Relaxed structures from a DFT study of Sn on Ga's site in GaAl7N8 (Cm)

They can include metastable forms and reference structures, such as a clean host or a free molecule. Learned potentials proposed many of the starting structures, and made any amorphous part.

A periodic cell (Al28Ga3N32Sn, charge -2, net moment 1 μB), relaxed in HSE06:
64
Lattice="-5.0094 -6.2314 -5.3961 5.0094 -6.2314 5.3961 -5.0098 -6.2314 5.3975" pbc="T T T"
Al -4.97 -7.787 -2.687
N -4.369 -9.351 -1.819
Al -2.479 -9.357 -1.789
N -4.413 -6.221 -1.783
Al -2.509 -6.225 -1.784
Al -2.492 -3.102 -1.804
N -6.794 -12.453 0.003
Al -4.767 -12.455 -0.001
N -1.904 -9.352 0.013
N -6.933 -9.311 -0.044
Ga -5.011 -9.304 0.005
N -1.954 -6.232 0.016
Ga -0.003 -6.207 -0.004
N -1.935 -3.122 0.008
Al -7.378 -10.891 0.915
Al -2.56 -10.914 0.892
Al -2.515 -7.795 0.914
N 0.604 -7.806 0.868
N -4.403 -7.737 0.93
Al -2.514 -4.671 0.905
N 0.605 -4.602 0.869
N -4.481 -10.821 0.993
N 0.827 -10.724 1.023
N 0.8 -1.671 1.039
Al -0.005 -7.811 2.643
Al -0.002 -4.626 2.643
N -1.885 -14.012 2.667
Al -5 -10.879 2.746
N -1.881 -10.901 2.683
Al 0.04 -10.892 2.674
N -1.88 -7.823 2.681
N -1.873 -4.616 2.67
N -6.886 -14.012 2.767
Al -5.015 -14.032 2.758
N -6.875 -10.909 2.762
Al -5.006 -7.75 2.755
N -4.188 -6.186 3.394
N 0.477 -6.219 3.433
Al 2.384 -6.247 3.542
N -4.403 -15.589 3.615
Al -2.502 -15.566 3.577
N -4.363 -12.457 3.561
Al -2.468 -12.454 3.572
N -4.388 -9.331 3.604
Al -2.503 -9.349 3.583
N 0.625 -9.327 3.57
Al -2.346 -6.214 3.586
Sn 4.841 -6.302 5.319
Al -4.982 -15.626 5.418
N -1.909 -12.454 5.385
Al -0.001 -12.461 5.408
N -1.943 -9.36 5.374
Ga -0.02 -9.374 5.382
Al -5.013 -9.239 5.387
N 2.195 -6.249 5.36
Al -2.519 -14.024 6.267
Al -2.518 -10.891 6.282
N 0.605 -10.938 6.297
Al -2.369 -7.772 6.319
Al 2.395 -7.816 6.287
N 0.497 -7.87 6.399
N -1.926 -14.015 8.053
N -1.897 -10.919 8.086
Al 0.03 -10.903 8.087

A periodic cell (Al28Ga3N32Sn, net moment 1 μB), relaxed in HSE06:
64
Lattice="-5.0094 -6.2314 -5.3961 5.0094 -6.2314 5.3961 -5.0098 -6.2314 5.3975" pbc="T T T"
Al -5.009 -7.804 -2.674
N -4.383 -9.358 -1.83
Al -2.488 -9.354 -1.795
N -4.426 -6.23 -1.803
Al -2.522 -6.23 -1.794
Al -2.488 -3.105 -1.795
Al -4.968 -12.462 0.009
N -2.269 -12.463 0.026
N -1.911 -9.358 0.009
N -6.971 -9.337 -0.01
Ga -5.033 -9.34 -0.014
Al 0 -9.336 0.009
N -1.963 -6.23 0.005
Ga -0.012 -6.229 -0.002
N -1.911 -3.102 0.009
Al -0.001 -3.123 0.008
Al -7.459 -10.893 0.923
N -4.463 -10.903 0.949
Al -2.58 -10.873 0.93
N -4.397 -7.768 0.887
Al -2.504 -7.794 0.903
N 0.616 -7.81 0.905
Al -2.504 -4.665 0.903
N 0.616 -4.649 0.905
N 0.681 -10.795 0.983
N 0.675 -1.658 0.976
N -6.911 -14.015 2.729
Al -5.024 -14.025 2.73
N -1.905 -14.023 2.7
N -6.909 -10.908 2.73
Al -5.022 -10.898 2.729
N -1.905 -10.9 2.7
Al 0.002 -10.886 2.724
Al -5.002 -7.795 2.659
N -1.879 -7.819 2.686
Al 0.003 -7.8 2.68
Al 0.003 -4.66 2.679
N -1.88 -4.641 2.686
N -4.255 -6.232 3.364
N -4.421 -15.59 3.604
Al -2.517 -15.578 3.591
N -4.387 -12.462 3.561
Al -2.489 -12.462 3.595
N -4.421 -9.333 3.604
Al -2.517 -9.344 3.591
N 0.627 -9.332 3.569
Al -2.401 -6.23 3.554
N 0.537 -6.23 3.565
Al 2.433 -6.23 3.576
N -1.906 -12.461 5.395
Al -0.001 -12.462 5.393
N -1.963 -9.354 5.386
Ga -0.024 -9.351 5.384
N -1.901 -6.229 5.394
Al -2.503 -14.013 6.295
Al -2.503 -10.91 6.296
N 0.612 -10.924 6.285
Al -2.452 -7.796 6.318
N 0.545 -7.788 6.346
Al 2.428 -7.82 6.327
N -1.904 -14.007 8.096
N -1.904 -10.916 8.096
Al 0.006 -10.898 8.058
Sn -0.06 -12.455 10.728

A periodic cell (Al28Ga3N32Sn, charge +1), relaxed in DD-RSH-CAM:
64
Lattice="-5.0094 -6.2314 -5.3961 5.0094 -6.2314 5.3961 -5.0098 -6.2314 5.3975" pbc="T T T"
Al -5.006 -7.811 -2.659
N -4.373 -9.358 -1.835
Al -2.48 -9.351 -1.8
N -4.417 -6.23 -1.814
Al -2.509 -6.23 -1.803
Al -2.48 -3.108 -1.8
N -6.943 -12.461 0.004
Al -5.015 -12.46 0.004
N -1.896 -9.355 0.006
N -6.959 -9.337 -0.006
Ga -5.01 -9.346 -0.011
Al -4.995 -6.229 -0.004
N -1.952 -6.23 -0.005
N -1.896 -3.104 0.005
Al -7.463 -10.881 0.922
N -4.421 -10.934 0.925
Al -2.541 -10.878 0.923
N -4.387 -7.762 0.899
Al -2.496 -7.788 0.897
N 0.622 -7.805 0.921
Al -2.496 -4.672 0.897
N 0.623 -4.654 0.921
N 0.647 -10.807 0.958
N 0.646 -1.652 0.958
N -6.897 -14.018 2.715
Al -5.001 -14.011 2.711
N -1.894 -14.024 2.697
N -6.898 -10.904 2.714
Al -5.002 -10.911 2.712
N -1.894 -10.899 2.698
Al 0.003 -10.88 2.738
Al -5.005 -7.809 2.656
N -1.89 -7.801 2.692
Al 0.008 -7.794 2.692
N -1.89 -4.659 2.692
Al 0.007 -4.665 2.692
N -4.348 -6.23 3.473
N -4.416 -15.583 3.596
Al -2.51 -15.579 3.593
N -4.375 -12.461 3.561
Al -2.483 -12.462 3.595
N -4.416 -9.338 3.596
Al -2.51 -9.344 3.593
N 0.637 -9.332 3.561
Al -2.437 -6.229 3.565
N 0.567 -6.23 3.595
Al 2.459 -6.23 3.561
Al -5.001 -15.534 5.396
Ga -5.01 -12.461 5.391
N -1.892 -12.462 5.395
Al -5.001 -9.388 5.396
N -1.949 -9.354 5.391
Ga 0 -9.345 5.385
Sn -4.992 -6.23 5.387
N 2.985 -6.231 5.394
Al -2.498 -14.011 6.295
Al -2.497 -10.912 6.296
N 0.622 -10.929 6.296
Al -2.455 -7.811 6.318
N 0.589 -7.756 6.32
Al 2.468 -7.814 6.319
N -1.892 -14.008 8.097
N -1.892 -10.914 8.097
Al 0.004 -10.882 8.054

A periodic cell (Al28Ga3N32Sn, charge -1), relaxed in DD-RSH-CAM:
64
Lattice="-5.0094 -6.2314 -5.3961 5.0094 -6.2314 5.3961 -5.0098 -6.2314 5.3975" pbc="T T T"
Al -4.985 -7.804 -2.699
N -4.38 -9.36 -1.831
Al -2.486 -9.365 -1.792
N -4.423 -6.23 -1.805
Al -2.518 -6.23 -1.79
Al -2.486 -3.094 -1.792
N -6.826 -12.461 0.004
Al -4.77 -12.46 0.008
N -1.903 -9.37 0.014
N -6.963 -9.316 -0.023
Ga -5.035 -9.311 -0.012
Al -5.008 -6.229 -0.007
N -1.955 -6.229 0.008
Ga -0.002 -6.23 -0.003
N -1.903 -3.089 0.013
Al -7.392 -10.901 0.914
Al -2.624 -10.892 0.913
Al -2.507 -7.797 0.901
N 0.613 -7.821 0.893
N -4.395 -7.742 0.898
Al -2.506 -4.662 0.901
N 0.613 -4.64 0.893
N -4.517 -10.817 1.001
N 0.763 -10.784 0.984
N 0.768 -1.681 0.988
N -1.896 -14.019 2.681
N -1.896 -10.903 2.68
Al 0.023 -10.888 2.696
Al -4.984 -7.77 2.682
N -1.893 -7.83 2.677
Al -0.016 -7.811 2.659
N -1.892 -4.629 2.677
Al -0.016 -4.649 2.659
N -6.906 -14.02 2.756
Al -5.03 -14.04 2.751
N -6.907 -10.903 2.755
Al -5.031 -10.882 2.751
N -4.223 -6.229 3.429
N 0.475 -6.23 3.455
N -4.418 -15.602 3.616
Al -2.516 -15.571 3.585
N -4.378 -12.461 3.559
Al -2.48 -12.461 3.578
Al -2.516 -9.351 3.586
N -4.418 -9.319 3.617
N 0.63 -9.332 3.563
Al -2.361 -6.229 3.583
Al 2.381 -6.229 3.566
Al -4.989 -15.595 5.414
N -1.906 -12.461 5.388
N -1.951 -9.375 5.372
Ga -0.024 -9.38 5.383
Al -4.988 -9.328 5.414
N 2.203 -6.227 5.384
Sn 4.952 -6.234 5.378
Al -2.508 -14.014 6.292
Al -2.508 -10.908 6.292
N 0.615 -10.948 6.294
Al -2.38 -7.791 6.311
Al 2.388 -7.796 6.308
N 0.494 -7.872 6.395
N -1.897 -13.999 8.091
N -1.896 -10.922 8.091
Al 0.026 -10.92 8.078

A periodic cell (Al28Ga3N32Sn, charge -2, net moment 1 μB), relaxed in DD-RSH-CAM:
64
Lattice="-5.0094 -6.2314 -5.3961 5.0094 -6.2314 5.3961 -5.0098 -6.2314 5.3975" pbc="T T T"
Al -4.969 -7.787 -2.688
N -4.369 -9.351 -1.821
Al -2.48 -9.357 -1.789
N -4.411 -6.221 -1.784
Al -2.507 -6.224 -1.783
Al -2.492 -3.101 -1.804
N -6.799 -12.453 0.003
Al -4.763 -12.455 0.001
N -1.906 -9.351 0.013
N -6.933 -9.311 -0.044
Ga -5.01 -9.304 0.006
N -1.955 -6.232 0.016
N -1.937 -3.122 0.009
Al -7.38 -10.889 0.916
Al -2.562 -10.916 0.891
Al -2.516 -7.793 0.914
N 0.604 -7.808 0.87
N -4.404 -7.735 0.932
Al -2.515 -4.671 0.905
N 0.605 -4.601 0.871
N -4.481 -10.822 0.994
N 0.826 -10.725 1.021
N 0.8 -1.671 1.037
Al -0.006 -7.81 2.644
Al -0.002 -4.628 2.643
N -1.885 -14.013 2.668
Al -5 -10.879 2.743
N -1.882 -10.9 2.683
Al 0.04 -10.892 2.673
N -1.88 -7.823 2.681
N -1.873 -4.616 2.67
N -6.885 -14.012 2.767
Al -5.015 -14.032 2.756
N -6.875 -10.908 2.762
Al -5.006 -7.75 2.756
N -4.189 -6.186 3.397
N 0.478 -6.219 3.432
Al 2.383 -6.247 3.545
N -4.402 -15.589 3.614
Al -2.501 -15.566 3.578
N -4.364 -12.458 3.559
Al -2.469 -12.454 3.571
N -4.387 -9.332 3.604
Al -2.503 -9.348 3.583
N 0.625 -9.327 3.568
Al -2.347 -6.213 3.585
Sn 4.853 -6.303 5.321
Al -4.982 -15.625 5.419
N -1.909 -12.454 5.384
Al 0 -12.461 5.407
Ga -5.01 -12.439 5.394
N -1.943 -9.361 5.374
Ga -0.018 -9.374 5.383
Al -5.012 -9.241 5.387
N 2.191 -6.248 5.36
Al -2.52 -14.024 6.267
Al -2.518 -10.891 6.282
N 0.605 -10.941 6.299
Al -2.37 -7.774 6.32
Al 2.394 -7.812 6.286
N 0.499 -7.869 6.4
N -1.928 -14.015 8.052
N -1.898 -10.919 8.086
Al 0.031 -10.905 8.087

A periodic cell (Al28Ga3N32Sn, charge -3), relaxed in DD-RSH-CAM:
64
Lattice="-5.0094 -6.2314 -5.3961 5.0094 -6.2314 5.3961 -5.0098 -6.2314 5.3975" pbc="T T T"
Al -4.964 -7.795 -2.685
Al -7.505 -9.354 -1.828
N -4.365 -9.366 -1.818
Al -2.481 -9.375 -1.786
N -4.412 -6.235 -1.768
Al -2.507 -6.243 -1.779
Al -2.524 -3.14 -1.826
N -6.904 -9.323 -0.073
N -6.794 -12.462 0.008
N -1.914 -9.362 0.014
Al 0.028 -9.425 0.034
Ga -4.99 -9.322 0.016
Al -5.023 -6.254 0.028
N -1.97 -6.258 0.022
Ga -0.014 -6.199 -0.007
N -1.986 -3.182 -0.002
Al -0.044 -2.956 -0.043
N 0.579 -7.793 0.849
Al -2.504 -10.962 0.873
Al -7.37 -10.882 0.928
Al -2.528 -7.815 0.927
Al -2.537 -4.705 0.908
N 0.59 -4.589 0.856
N -4.454 -10.851 0.988
N -4.414 -7.753 0.955
N 0.918 -10.55 1.132
N 0.821 -1.7 1.072
Al -0.006 -7.831 2.633
Al -0.003 -4.633 2.629
N -1.884 -14.029 2.652
Al -4.977 -10.902 2.738
N -1.88 -10.921 2.689
Al 0.043 -10.905 2.663
N -1.879 -7.839 2.687
N -1.871 -4.633 2.663
N -6.875 -14.031 2.778
Al -5.009 -14.05 2.767
N -6.843 -10.942 2.776
Al -5.04 -7.765 2.821
N -4.179 -6.189 3.378
N 0.468 -6.23 3.42
Al 2.365 -6.291 3.517
N -4.397 -15.606 3.617
N -4.356 -12.479 3.559
Al -2.465 -12.473 3.568
N -4.368 -9.369 3.593
Al -2.499 -9.369 3.585
N 0.597 -9.333 3.602
Al -2.353 -6.224 3.591
Sn 4.748 -6.427 5.269
N 2.186 -6.288 5.335
N -1.922 -12.473 5.384
N -1.948 -9.371 5.382
Ga -0.027 -9.388 5.401
Al 0.245 -6.239 5.392
Al -2.548 -14.066 6.246
N 0.584 -10.962 6.31
Al -2.536 -10.901 6.277
Al 2.39 -7.857 6.262
Al -2.373 -7.782 6.33
N 0.498 -7.879 6.412
N -1.968 -14.057 8.017
N -1.907 -10.944 8.087
Al 0.026 -10.923 8.102

A periodic cell (Al28Ga3N32Sn, net moment 1 μB), relaxed in DD-RSH-CAM:
64
Lattice="-5.0094 -6.2314 -5.3961 5.0094 -6.2314 5.3961 -5.0098 -6.2314 5.3975" pbc="T T T"
Al -4.994 -7.804 -2.674
N -4.367 -9.358 -1.834
Al -2.474 -9.356 -1.795
Al -7.513 -9.35 -1.803
N -4.412 -6.23 -1.804
Al -2.507 -6.23 -1.796
Al -2.474 -3.104 -1.794
Al -4.955 -12.462 0.01
N -2.252 -12.466 0.034
N -1.895 -9.358 0.011
N -6.957 -9.336 -0.009
Ga -5.016 -9.341 -0.016
Al -4.994 -6.23 -0.002
N -1.948 -6.23 0.002
N -1.895 -3.103 0.011
Al -7.449 -10.892 0.921
N -4.449 -10.905 0.946
Al -2.569 -10.873 0.932
N -4.386 -7.767 0.888
Al -2.494 -7.792 0.901
N 0.626 -7.812 0.909
Al -2.495 -4.669 0.901
N 0.626 -4.646 0.909
N 0.688 -10.803 0.981
N 0.676 -1.644 0.969
N -6.9 -14.017 2.725
Al -5.012 -14.022 2.725
N -1.891 -14.026 2.701
N -6.896 -10.906 2.728
Al -5.009 -10.903 2.724
N -1.89 -10.898 2.701
Al 0.017 -10.884 2.727
Al -4.987 -7.795 2.659
N -1.864 -7.819 2.683
Al 0.018 -7.801 2.683
Al 0.017 -4.66 2.682
N -1.865 -4.643 2.683
N -4.235 -6.235 3.363
N -4.408 -15.588 3.599
N -4.373 -12.462 3.559
Al -2.477 -12.462 3.592
N -4.409 -9.336 3.598
Al -2.504 -9.342 3.592
N 0.642 -9.332 3.568
Al -2.384 -6.231 3.553
N 0.556 -6.23 3.567
Al 2.452 -6.23 3.58
Al -4.992 -15.568 5.403
Ga -5.005 -12.461 5.394
N -1.891 -12.461 5.393
Al -4.993 -9.355 5.402
N -1.951 -9.353 5.387
Ga -0.01 -9.352 5.384
N -1.89 -6.229 5.395
Al -2.493 -14.014 6.293
Al -2.494 -10.909 6.292
N 0.622 -10.926 6.287
Al -2.446 -7.796 6.314
N 0.558 -7.788 6.345
Al 2.437 -7.822 6.33
N -1.89 -14.007 8.093
N -1.892 -10.916 8.092
Al 0.02 -10.901 8.06
Sn -0.043 -12.449 10.713

A periodic cell (Al28Ga3N32Sn, charge -3, net moment 2 μB), relaxed in DD-RSH-CAM:
64
Lattice="-5.0094 -6.2314 -5.3961 5.0094 -6.2314 5.3961 -5.0098 -6.2314 5.3975" pbc="T T T"
Al -4.991 -7.771 -2.744
Al -7.518 -9.359 -1.808
N -4.385 -9.352 -1.832
Al -2.499 -9.359 -1.803
N -4.408 -6.241 -1.771
Al -2.509 -6.241 -1.779
Al -2.499 -3.123 -1.803
N -6.93 -9.332 -0.037
Ga -5.011 -9.316 -0.009
N -1.939 -9.344 0.012
Al -5.013 -6.241 0.02
N -1.964 -6.241 0.023
Ga -0.01 -6.241 -0.004
N -1.939 -3.137 0.012
Al -7.371 -10.91 0.919
Al -2.577 -10.916 0.896
N -4.415 -7.755 0.927
Al -2.529 -7.798 0.923
N 0.596 -7.844 0.856
Al -2.529 -4.684 0.923
N 0.596 -4.638 0.857
N -4.495 -10.83 0.998
N 0.85 -10.714 1.037
N 0.849 -1.768 1.036
Al 0.007 -7.84 2.638
Al 0.007 -4.643 2.638
Al -5.002 -14.054 2.749
N -1.912 -14.04 2.698
Al -5.002 -10.891 2.749
N -1.913 -10.904 2.698
Al 0.018 -10.942 2.652
N -1.862 -7.851 2.676
N -1.862 -4.631 2.676
N -6.871 -14.018 2.769
N -6.87 -10.927 2.769
Al -5.003 -7.757 2.754
N -4.146 -6.241 3.356
N 0.486 -6.241 3.421
N -4.4 -15.606 3.61
N -4.37 -12.473 3.559
Al -2.478 -12.472 3.576
Al -2.508 -9.354 3.588
N 0.624 -9.362 3.565
N -4.4 -9.339 3.61
Al -2.341 -6.241 3.581
Al 2.411 -6.241 3.552
Al -5.008 -15.681 5.398
N -1.915 -12.473 5.387
N -1.921 -9.382 5.359
Ga -0.002 -9.398 5.387
Al -5.008 -9.265 5.398
N -1.775 -6.241 5.4
Al 0.242 -6.241 5.392
N 2.16 -6.241 5.359
Sn 4.742 -6.24 5.385
Al -2.528 -14.049 6.267
N 0.594 -10.959 6.323
Al -2.528 -10.897 6.267
Al -2.361 -7.804 6.315
Al 2.432 -7.798 6.293
N 0.515 -7.884 6.395
N -1.929 -14.033 8.055
N -1.929 -10.911 8.055
Al 0.007 -10.957 8.151
